Relaxed structures from a DFT study of the etch step (*Si)2(*SiF)SiF → the surface without it + SiF2(g) (SiF2 leaving, with its neighbour's F) on Si(100)-(2×1), with one F on each dimer atom

They can include metastable forms and reference structures, such as a clean host or a free molecule. Learned potentials proposed many of the starting structures, and made any amorphous part.

A slab (F6H16Si55), relaxed in r2SCAN+rVV10 with the first 32 atoms held:
77
Lattice="10.8715 0 0 0 10.8715 0 0 0 25" pbc="T T F"
H 0.806 0.806 6.004
H 6.24 0.804 6
H 1.912 1.912 6.004
H 7.35 1.914 6
H 3.523 3.523 6.004
H 8.957 3.522 6
H 4.63 4.63 6.004
H 10.068 4.632 6
H 0.804 6.24 6
H 6.241 6.241 6.004
H 1.914 7.35 6
H 7.348 7.348 6.004
H 3.522 8.957 6
H 8.959 8.959 6.004
H 4.632 10.068 6
H 10.066 10.066 6.004
Si 0 0 6.927
Si 5.436 0 6.927
Si 2.718 2.718 6.927
Si 8.154 2.718 6.927
Si 0 5.436 6.927
Si 5.436 5.436 6.927
Si 2.718 8.154 6.927
Si 8.154 8.154 6.927
Si 4.077 1.359 8.286
Si 9.513 1.359 8.286
Si 1.359 4.077 8.286
Si 6.795 4.077 8.286
Si 4.077 6.795 8.286
Si 9.513 6.795 8.286
Si 1.359 9.513 8.286
Si 6.795 9.513 8.286
Si 8.141 0.013 9.635
Si 5.48 2.674 9.623
Si 10.864 2.74 9.65
Si 2.688 5.465 9.64
Si 5.414 8.162 9.65
Si 10.866 8.159 9.63
Si 8.168 5.418 9.66
Si 2.736 10.857 9.66
Si 4.098 4.056 10.868
Si 1.376 1.386 10.967
Si 1.322 6.831 11.036
Si 6.768 6.777 10.967
Si 9.5 9.525 10.953
Si 6.816 1.338 11.059
Si 9.536 4.084 11.075
Si 4.069 9.49 11.075
Si 0.001 0.025 12.274
Si 2.769 2.787 12.28
Si 5.367 5.384 12.28
Si 8.129 8.152 12.274
Si 8.178 2.708 12.436
Si 5.445 10.848 12.436
Si 0.019 5.475 12.466
Si 2.679 8.135 12.466
Si 9.641 1.39 13.749
Si 4.13 1.45 13.723
Si 6.704 4.024 13.723
Si 1.699 4.332 13.713
Si 3.822 6.456 13.713
Si 9.424 6.85 13.749
Si 6.764 9.384 13.749
Si 1.304 9.602 13.749
Si 2.276 0.585 14.886
Si 0.686 2.427 14.902
Si 4.781 3.373 14.92
Si 7.569 5.878 14.886
Si 5.727 7.468 14.902
Si 10.343 8.682 14.936
Si 8.628 10.398 14.927
F 2.638 0.215 16.406
F 0.261 2.74 16.414
F 7.939 5.516 16.406
F 5.414 7.893 16.414
F 10.718 8.308 16.45
F 8.237 10.788 16.433

A slab (F6H16Si55), relaxed in r2SCAN+rVV10 with the first 32 atoms held:
77
Lattice="10.8715 0 0 0 10.8715 0 0 0 25" pbc="T T F"
H 0.806 0.806 6.004
H 6.24 0.804 6
H 1.912 1.912 6.004
H 7.35 1.914 6
H 3.523 3.523 6.004
H 8.957 3.522 6
H 4.63 4.63 6.004
H 10.068 4.632 6
H 0.804 6.24 6
H 6.241 6.241 6.004
H 1.914 7.35 6
H 7.348 7.348 6.004
H 3.522 8.957 6
H 8.959 8.959 6.004
H 4.632 10.068 6
H 10.066 10.066 6.004
Si 0 0 6.927
Si 5.436 0 6.927
Si 2.718 2.718 6.927
Si 8.154 2.718 6.927
Si 0 5.436 6.927
Si 5.436 5.436 6.927
Si 2.718 8.154 6.927
Si 8.154 8.154 6.927
Si 4.077 1.359 8.286
Si 9.513 1.359 8.286
Si 1.359 4.077 8.286
Si 6.795 4.077 8.286
Si 4.077 6.795 8.286
Si 9.513 6.795 8.286
Si 1.359 9.513 8.286
Si 6.795 9.513 8.286
Si 5.465 2.688 9.64
Si 8.162 5.414 9.649
Si 2.674 5.48 9.623
Si 0.013 8.141 9.635
Si 2.74 10.864 9.65
Si 8.159 10.866 9.63
Si 10.857 2.736 9.66
Si 5.418 8.168 9.66
Si 4.056 4.098 10.867
Si 6.832 1.322 11.035
Si 1.386 1.377 10.967
Si 6.777 6.768 10.967
Si 9.525 9.501 10.953
Si 9.489 4.069 11.075
Si 1.338 6.816 11.058
Si 4.084 9.536 11.076
Si 0.025 0.001 12.274
Si 2.788 2.769 12.28
Si 5.385 5.366 12.279
Si 8.153 8.129 12.274
Si 10.848 5.445 12.436
Si 2.708 8.178 12.436
Si 5.475 0.02 12.466
Si 8.134 2.678 12.466
Si 9.601 1.303 13.749
Si 4.334 1.7 13.713
Si 6.453 3.819 13.713
Si 1.449 4.129 13.722
Si 4.024 6.703 13.722
Si 9.384 6.764 13.749
Si 6.85 9.424 13.749
Si 1.39 9.641 13.749
Si 2.428 0.686 14.902
Si 0.585 2.275 14.886
Si 3.372 4.78 14.918
Si 7.467 5.725 14.901
Si 5.878 7.568 14.885
Si 10.398 8.628 14.928
Si 8.682 10.343 14.937
F 2.742 0.262 16.414
F 0.215 2.637 16.407
F 7.892 5.412 16.414
F 5.516 7.938 16.406
F 10.788 8.237 16.434
F 8.308 10.718 16.45
